Relaxed structures: amorphous Zn72W15Sn13 oxide

A learned potential made each cell by melting and quenching, and DFT then relaxed it at 0 K.

A cell of the glass, with its volume free (O57Sn5W6Zn29), relaxed in r2SCAN+rVV10:
97
Lattice="10.5058 0 0 0 10.5058 0 0 0 10.5058" pbc="T T T"
O 5.636 3.762 0.002
O 0.779 2.942 0.082
O 4.396 8.904 0.068
Zn 8.084 8.077 0.162
O 8.44 1.996 0.447
W 2.1 4.145 0.374
Zn 5.006 5.527 0.726
O 9.053 10.011 0.736
O 6.287 0.271 0.767
Zn 10.312 1.302 0.759
O 0.736 5.429 0.805
Zn 4.799 1.9 0.882
Sn 7.435 3.686 0.969
Zn 2.285 10.473 0.96
O 3.103 2.949 1.311
O 3.17 5.524 1.309
Zn 2.013 7.043 1.413
O 9.242 7.098 1.402
O 6.598 8.109 1.514
W 5.26 9.328 1.576
O 1.564 8.83 1.803
Zn 10.134 8.751 1.828
O 3.922 0.276 1.955
Zn 7.397 0.928 2.346
O 6.232 2.556 2.274
O 1.012 0.965 2.378
O 6.028 5.432 2.357
O 8.618 4.167 2.543
Zn 7.794 6.362 2.452
Zn 10.353 5.053 2.59
O 4.228 8.233 2.748
Zn 2.241 2.289 3.004
O 1.298 6.519 3.374
Zn 2.696 9.271 3.351
O 6.223 10.019 3.381
O 1.04 3.802 3.545
Zn 5.439 3.863 3.541
Zn 5.207 6.822 3.579
Zn 10.271 0.344 3.679
O 8.589 1.188 3.781
O 9.704 8.892 3.781
O 3.652 3.162 4.062
O 9.348 6.245 4.078
Zn 8.389 3.021 4.283
O 6.97 7.208 4.309
Zn 7.736 9.055 4.291
Sn 2.347 4.931 4.515
O 4.118 5.829 4.748
Zn 5.288 0.287 4.801
W 0.203 7.374 4.806
O 1.542 8.715 4.884
O 3.32 10.386 4.885
O 6.85 4.163 4.967
Sn 7.843 5.825 5.486
O 0.341 0.507 5.608
O 1.209 6.169 5.828
Zn 3.639 2.485 5.934
O 9.422 4.714 6.094
O 7.669 9.615 6.146
O 5.261 1.488 6.235
W 1.88 10.247 6.155
O 8.589 2.409 6.317
O 9.694 7.755 6.254
O 2.741 4.128 6.405
Zn 8.944 0.57 6.474
Zn 4.504 5.274 6.546
Zn 6.732 2.618 6.94
O 2.636 1.138 7.052
O 7.348 6.613 7.278
O 1.494 9.186 7.508
W 9.659 3.661 7.6
O 5.656 4.225 7.616
Zn 1.792 5.409 7.625
O 3.427 6.606 7.557
Sn 8.274 8.437 7.683
O 0.384 2.391 7.844
O 4.304 9.188 7.95
Zn 4.92 0.495 8.127
O 9.225 10.316 8.29
O 0.086 5.04 8.478
O 6.601 1.363 8.552
O 8.255 3.616 8.651
Zn 6.788 5.381 8.798
Zn 1.909 1.635 8.901
Zn 4.646 3.244 8.912
W 3.865 7.736 8.932
O 9.58 7.742 9.138
O 7.083 8.975 9.239
Zn 0.32 9.251 9.166
O 2.829 4.345 9.251
O 3.851 1.589 9.454
O 5.177 6.609 9.59
Sn 7.808 0.373 9.764
O 2.288 7.657 9.773
O 1.12 0.261 10.019
Zn 9.749 6 10.1
O 7.857 5.405 10.435

A cell of the glass, with its volume free (O60Sn6W6Zn30), relaxed in r2SCAN+rVV10:
102
Lattice="10.6733 0 0 0 10.6733 0 0 0 10.6733" pbc="T T T"
Sn 8.19 5.775 0.047
Sn 2.352 5.573 0.064
O 3.496 3.89 0.203
O 4.224 6.543 0.215
Sn 0.047 8.62 0.262
O 4.335 10.023 0.279
Zn 8.522 0.325 0.574
O 1.742 7.483 0.742
Zn 5.468 3.621 0.762
Zn 3.481 8.362 0.797
O 7.137 9.308 0.794
Zn 1.965 0.865 0.928
O 0.426 2.272 0.939
O 9.29 4.321 1.046
Zn 5.023 1.183 1.472
O 0.839 10.104 1.488
O 7.254 6.448 1.694
O 1.515 5.003 1.822
Zn 5.312 6.117 1.944
O 9.918 8.143 2.12
O 3.246 1.586 2.215
Zn 2.844 3.569 2.239
O 6.393 2.556 2.252
O 4.881 8.03 2.281
O 8.732 0.216 2.443
W 6.314 9.099 2.357
Zn 10.478 4.325 2.563
O 4.587 4.456 2.555
Zn 0.782 6.841 2.57
O 5.606 10.637 2.911
Zn 8.064 1.839 3.175
Sn 10.323 9.82 3.205
O 2.542 7.33 3.272
Zn 8.217 6.41 3.471
O 9.854 2.737 3.576
O 10.094 5.819 3.7
O 7.254 8.471 3.728
Zn 3.721 0.579 3.837
O 1.828 3.469 4.009
Sn 5.685 3.521 3.995
O 0.738 0.681 4.064
O 6.646 5.408 4.25
O 0.655 8.603 4.555
W 0.611 2.428 4.722
O 7.3 2.542 4.839
O 3.107 9.75 4.755
O 4.73 1.833 4.877
O 9.023 10.172 4.904
W 2.617 7.885 4.957
O 8.765 7.444 5.276
Zn 10.608 6.582 5.419
O 4.376 7.47 5.37
O 4.602 4.288 5.586
O 1.922 6.256 5.682
W 7.936 9.001 5.734
O 6.329 10.018 5.843
Zn 1.464 10.379 5.829
O 1.795 1.746 6.092
O 10.338 3.327 6.122
Sn 5.766 5.852 6.052
Zn 6.274 1.282 6.19
Zn 8.371 3.424 6.192
Zn 3.679 2.604 6.342
O 6.682 7.585 6.62
O 1.971 8.594 6.73
Zn 5.058 8.776 6.754
O 7.297 4.825 7.046
Zn 2.867 5.478 7.22
O 0.081 10.597 7.204
O 10.115 6.768 7.348
O 8.53 9.284 7.442
O 7.702 1.952 7.497
Zn 0.92 3.013 7.644
Zn 8.205 6.478 7.599
Zn 0.017 8.638 7.559
O 4.629 1.255 7.724
O 2.73 3.61 7.737
O 4.624 6.149 7.702
Zn 9.101 0.688 7.914
O 4.17 9.278 8.386
Zn 2.639 8.128 8.526
Zn 1.143 0.302 8.759
Zn 7.348 3.405 8.767
O 10.501 2.002 8.856
Zn 0.072 5.806 8.866
O 2.076 6.322 8.868
O 6.503 10.383 9.059
O 9.038 4.469 9.21
W 4.814 0.206 9.258
O 7.275 7.02 9.326
O 1.089 9.064 9.267
Zn 3.232 2.774 9.394
Zn 5.438 6.162 9.399
Zn 7.731 8.879 9.431
O 2.635 0.966 9.695
O 0.842 4.242 9.822
O 9.345 9.851 9.981
O 6.511 4.571 10.142
O 5.184 1.785 10.295
O 9.867 6.868 10.321
O 8.462 2.075 10.444
W 10.03 3.064 10.422

A cell of the glass, with its volume free (O57Sn5W6Zn29), relaxed in r2SCAN+rVV10:
97
Lattice="10.5924 0 0 0 10.5924 0 0 0 10.5924" pbc="T T T"
O 2.698 4.87 0.056
O 5.814 10.169 0.148
O 5.006 7.684 0.153
Zn 9.224 7.237 0.338
Zn 10.101 1.504 0.36
Zn 1.435 9.056 0.392
Zn 6.739 5.328 0.451
O 0.494 5.776 0.781
O 8.159 1.276 0.933
Zn 3.994 6.177 1.046
O 0.063 3.096 1.073
W 6.31 8.733 1.116
Zn 4.664 2.617 1.165
O 5.19 4.48 1.338
Zn 1.818 3.681 1.443
O 0.839 0.201 1.455
Zn 9.518 4.577 1.496
O 2.509 7.722 1.531
O 10.437 8.306 1.494
O 6.997 6.91 1.676
O 2.885 1.998 1.869
O 7.884 3.757 2.222
O 5.844 1.636 2.43
O 7.685 9.509 2.384
Sn 0.912 6.838 2.465
Zn 9.585 9.756 2.517
W 7.672 2.015 2.564
O 5.272 8.97 2.592
W 1.807 0.833 2.882
O 1.768 4.937 2.978
Zn 5.696 4.868 3.112
O 9.661 6.073 3.075
O 4.127 6.224 3.158
Zn 3.587 8.228 3.237
O 9.1 1.227 3.35
Zn 7.773 6.701 3.442
O 3.036 10.362 3.617
O 1.106 2.044 3.939
O 0.4 9.987 3.922
O 4.141 3.749 4.082
Zn 6.712 9.678 4.072
O 1.844 7.114 4.261
Zn 5.091 2.044 4.434
O 7.08 2.435 4.435
W 3.049 5.167 4.424
O 6.803 5.28 4.558
O 7.012 7.858 4.813
Zn 10.112 5.673 4.953
O 5.542 0.229 5.143
Zn 9.806 0.498 5.111
O 9.522 3.937 5.237
Zn 1.014 8.631 5.21
O 4.094 8.671 5.189
O 8.156 10.226 5.522
Zn 0.503 2.938 5.603
O 3.467 1.534 5.686
Sn 7.598 3.904 5.746
O 1.926 4.268 5.667
Zn 5.439 7.321 5.744
O 3.933 6.012 5.771
O 10.179 7.335 5.81
Zn 8.444 8.379 6
W 3.836 10.307 5.975
O 2.03 9.867 6.397
Zn 6.986 0.79 6.541
O 10.584 1.429 6.615
O 6.42 2.655 6.859
Zn 2.827 2.842 7.009
O 7.919 5.04 7.373
O 10.243 9.388 7.496
O 4.431 10.256 7.649
Zn 10.309 7.385 7.698
O 5.216 7.478 7.706
O 4.097 3.956 7.78
Zn 4.129 5.837 7.829
O 8.289 7.83 7.911
Sn 0.95 0.241 7.972
Zn 6.896 6.581 8.257
O 7.302 0.253 8.363
O 2.217 1.678 8.44
Sn 5.817 3.452 8.634
O 0.386 4.614 8.711
O 2.603 6.689 8.716
Sn 8.695 9.601 8.855
Zn 8.871 4.323 8.958
Zn 4.047 8.387 9.058
O 5.808 5.346 9.301
Zn 3.672 0.709 9.358
O 7.549 2.995 9.517
O 0.244 7.343 9.501
O 2.52 9.686 9.494
O 10.196 0.23 9.578
W 1.344 5.757 9.685
O 4.968 2.035 9.895
Zn 6.857 1.146 10.046
O 8.601 5.465 10.52
O 7.98 8.677 10.49

A cell of the glass, with its volume free (O57Sn5W6Zn29), relaxed in r2SCAN+rVV10:
97
Lattice="10.6591 0 0 0 10.6591 0 0 0 10.6591" pbc="T T T"
O 3.483 8.322 0.009
O 6.593 7.998 0.125
O 5.189 10.363 0.412
Sn 7.107 0.533 0.525
O 10.504 5.348 0.453
O 0.334 0.454 0.553
O 8.681 1.86 0.573
Zn 8.544 8.558 0.589
Zn 3.499 3.919 0.693
O 7.277 4.512 0.703
Zn 1.902 9.735 0.703
W 5.04 8.298 0.93
O 1.655 3.455 1.178
O 0.516 8.485 1.19
Zn 1.47 1.651 1.591
O 6.147 1.968 1.636
O 4.729 6.633 1.591
O 8.107 9.943 1.795
Zn 6.164 5.348 1.992
O 2.781 0.274 2.084
Zn 8.001 3.083 2.075
Zn 9.638 0.416 2.201
Zn 4.673 0.417 2.303
O 4.455 4.21 2.315
Sn 0.524 4.668 2.263
O 5.157 9.069 2.584
O 1.704 6.158 2.739
Zn 0.806 7.854 2.933
O 9.5 4.042 2.994
Zn 3.558 5.752 3.137
O 0.38 1.2 3.266
O 8.399 1.563 3.544
Zn 5.192 2.794 3.45
O 6.893 6.287 3.545
Zn 1.867 0.156 3.848
O 6.873 3.741 3.81
O 5.346 0.901 4.114
O 1.356 3.795 4.141
Zn 5.868 7.951 4.075
O 9.943 8.08 4.103
O 2.08 8.896 4.086
Zn 9.963 2.591 4.319
O 4.193 7.017 4.44
O 7.311 9.116 4.566
Sn 7.282 0.474 4.717
O 3.946 3.406 4.91
W 7.398 5.071 4.951
O 2.594 1.157 5.364
W 2.309 2.995 5.455
W 3.054 8.19 5.469
W 8.922 8.432 5.515
O 8.145 6.753 5.644
O 9.134 10.387 5.556
O 8.813 4.133 5.719
O 4.778 9.073 5.772
Zn 4.514 0.502 6.024
O 0.202 2.444 6.119
O 6.126 4.995 6.14
O 2.212 6.741 6.084
O 6.517 1.085 6.488
Zn 10.238 0.726 6.742
O 10.185 8.154 6.837
O 2.494 9.337 6.761
O 2.332 3.813 7.041
O 7.647 8.849 7.256
Zn 0.787 6.714 7.352
Zn 5.735 8.37 7.426
Sn 9.751 3.635 7.542
O 4.007 1.552 7.752
O 8.748 1.813 7.902
Zn 6.867 2.639 7.857
Zn 7.19 10.64 8.034
O 0.115 5.198 8.152
Zn 6.374 5.496 8.155
Zn 3.712 3.721 8.339
O 5.049 6.839 8.275
Zn 1.617 9.444 8.443
O 10.594 10.384 8.355
O 8.096 4.516 8.488
Zn 9.17 8.703 8.536
O 5.219 9.983 8.474
O 5.548 3.825 8.681
O 1.575 7.564 8.959
O 0.189 2.762 9.119
Zn 3.378 6.793 9.229
W 4.307 0.698 9.331
O 6.323 1.421 9.473
Sn 9.867 1.124 9.704
O 8.32 10.269 9.72
O 2.699 10.571 9.659
Zn 1.056 4.367 9.773
O 2.949 4.92 9.763
O 9.165 7.359 9.931
Zn 8.672 5.382 10.19
O 4.022 2.224 10.395
Zn 6.04 3.213 10.524
Zn 0.426 7.146 10.478

A cell of the glass, with its volume free (O59Sn6W6Zn29), relaxed in r2SCAN+rVV10:
100
Lattice="10.7737 0 0 0 10.7737 0 0 0 10.7737" pbc="T T T"
O 9.502 8.504 0.171
Zn 8.021 9.818 0.273
W 6.28 3.031 0.434
O 1.268 7.428 0.373
Zn 2.993 6.127 0.477
O 0.406 0.913 0.594
O 9.445 5.981 0.877
O 6.318 6.772 1.067
O 7.966 2.424 1.241
O 4.558 9.472 1.225
Zn 1.256 2.632 1.343
W 10.472 7.473 1.291
O 5.3 4.217 1.351
O 5.594 1.528 1.611
Zn 9.184 4.043 1.719
Sn 3.897 0.446 1.961
O 7.569 9.925 2.149
O 2.786 5.356 2.188
Zn 0.589 10.628 2.174
Zn 5.993 8.77 2.376
O 2.855 2.13 2.532
O 10.343 8.958 2.497
Zn 7.308 1.059 2.574
O 0.07 3.444 2.625
Zn 3.879 3.684 2.676
Zn 6.243 5.613 2.75
O 0.081 6.534 2.901
O 8.09 4.976 3.105
O 2.31 10.412 3.069
Zn 1.161 4.938 3.226
O 9.772 0.554 3.297
O 5.327 7.363 3.513
O 4.787 10.183 3.714
Zn 3.663 6.187 3.793
O 8.184 7.925 3.822
W 8.99 9.643 3.886
O 4.882 4.645 3.955
Zn 9.255 6.285 4.004
Zn 10.284 2.284 4.109
O 7.169 2.099 4.232
Zn 2.425 1.152 4.406
O 2.542 7.744 4.375
Zn 7.744 4.017 4.78
W 3.681 9.141 4.765
O 7.642 10.459 4.752
O 1.983 4.975 5.006
Zn 6.539 7.35 5.056
O 10.044 9.324 5.264
O 0.991 1.982 5.407
O 3.746 2.212 5.48
O 9.363 3.251 5.523
O 6.729 5.453 5.615
Zn 5.154 4.066 5.798
O 10.156 6.492 5.751
Zn 1.354 6.718 5.758
O 2.833 10.285 5.814
O 4.767 8.364 5.936
W 7.178 1.346 5.953
Sn 2.297 3.362 6.321
O 5.842 0.254 6.456
Zn 9.256 8.024 6.615
O 6.528 2.842 6.663
Zn 9.994 4.787 6.665
O 7.332 7.988 6.783
O 8.665 0.894 6.888
Zn 10.403 2.072 6.934
Zn 3.994 0.737 7.09
O 3.824 4.386 7.207
Zn 7.099 5.957 7.421
Zn 5.991 9.191 7.414
O 0.718 3.817 7.496
O 2.12 7.278 7.471
O 8.528 4.779 7.9
O 2.769 1.834 8.075
Zn 3.6 6.156 8.108
O 10.123 8.83 8.11
O 4.506 9.965 8.309
Zn 9.354 10.518 8.48
O 10.717 1.171 8.622
O 5.532 6.317 8.552
Sn 0.879 7.901 8.914
O 0.019 6.093 9.1
Zn 3.653 3.371 9.167
Zn 1.054 4.344 9.405
O 7.856 6.884 9.536
O 1.878 9.569 9.502
Sn 1.642 0.996 9.631
O 2.874 5.159 9.624
Sn 9.039 5.243 9.737
O 5.323 2.547 9.793
O 8.277 0.462 9.87
O 6.366 8.983 9.997
W 6.162 7.203 10.112
Sn 3.89 9.485 10.089
O 4.126 7.481 10.264
O 1.98 2.871 10.373
O 7.294 4.336 10.439
Zn 9.501 1.788 10.481
O 10.043 3.667 10.497
O 3.288 0.54 10.768

A cell of the glass, with its volume free (O57Sn5W6Zn29), relaxed in r2SCAN+rVV10:
97
Lattice="10.6115 0 0 0 10.6115 0 0 0 10.6115" pbc="T T T"
O 4.775 3.761 0.192
Zn 0.944 1.304 0.267
O 7.529 3.201 0.353
O 5.119 8.914 0.49
O 2.604 0.097 0.626
O 10.095 2.394 0.804
O 2.463 7.978 0.803
W 2.93 3.964 0.897
O 9.179 5.533 1.04
Zn 0.327 6.56 1.106
O 1.359 4.841 1.321
Zn 5.756 7.256 1.28
O 0.067 8.563 1.337
O 7.961 0.005 1.379
Zn 8.352 1.89 1.632
W 1.804 9.399 1.64
Zn 6.002 10.242 1.599
Zn 6.097 3.79 1.675
Zn 10.174 4.001 1.921
O 7.857 7.8 1.928
O 3.277 2.737 2.165
O 6.619 5.573 2.245
Zn 9.135 9.35 2.204
O 3.8 5.236 2.282
O 0.34 0.154 2.444
W 8.284 6.249 2.812
O 4.776 7.597 2.926
O 10.147 6.496 3.104
O 6.225 2.709 3.245
O 2.605 9.336 3.191
O 5.46 0.027 3.385
O 8.631 4.38 3.39
O 8.781 1.609 3.545
O 0.462 3.136 3.467
Zn 4.443 1.883 3.567
W 3.757 6.271 3.752
W 0.331 1.42 3.869
O 2.091 6.769 3.934
Zn 7.293 0.274 4.019
Zn 4.386 9.226 4.146
O 2.078 1.113 4.181
O 8.682 9.426 4.192
O 7.904 6.878 4.515
Sn 7.688 3.089 4.611
Zn 0.388 5.856 4.68
O 3.898 5.018 5.073
O 4.655 7.49 5.315
O 4.314 2.062 5.511
O 10.403 1.191 5.565
O 6.626 4.511 5.711
Zn 6.282 6.423 5.688
W 8.886 8.46 5.745
O 7.039 1.15 5.752
O 10.299 7.425 5.837
Zn 2.754 0.965 5.965
O 0.859 4.681 6.041
O 3.929 9.942 6.02
Zn 4.924 3.709 6.234
O 8.827 3.108 6.302
Zn 5.357 0.757 6.619
Zn 2.499 5.277 6.686
O 7.406 7.869 6.697
Zn 0.202 3.031 6.791
Zn 8.637 1.093 6.913
O 9.295 9.763 6.88
Sn 4.049 8.24 7.14
O 1.636 1.564 7.414
Zn 7.853 4.351 7.399
O 2.58 6.983 7.536
O 3.668 4.111 7.745
O 5.363 6.525 7.729
O 5.567 9.088 8.29
O 4.47 1.151 8.369
O 6.269 3.824 8.42
Zn 1.417 10.53 8.368
Zn 3.006 2.459 8.483
O 8.292 5.906 8.538
O 10.261 3.752 8.554
Zn 10.282 5.59 8.727
Sn 6.949 7.531 8.685
O 2.895 9.271 8.734
O 8.079 1.371 8.77
Sn 4.858 5.076 9.135
Zn 6.28 2.281 9.525
Zn 2.309 7.213 9.502
O 8.198 8.727 9.611
Zn 9.263 2.612 9.673
O 0.375 7.02 9.684
Sn 4.46 10.188 9.702
O 0.134 10.528 9.724
Zn 10.095 8.725 9.881
Zn 7.782 10.546 10.007
O 3.179 5.536 10.153
O 6.213 6.3 10.216
O 2.232 2.765 10.271
Zn 7.839 5.069 10.364
O 5.846 0.751 10.575
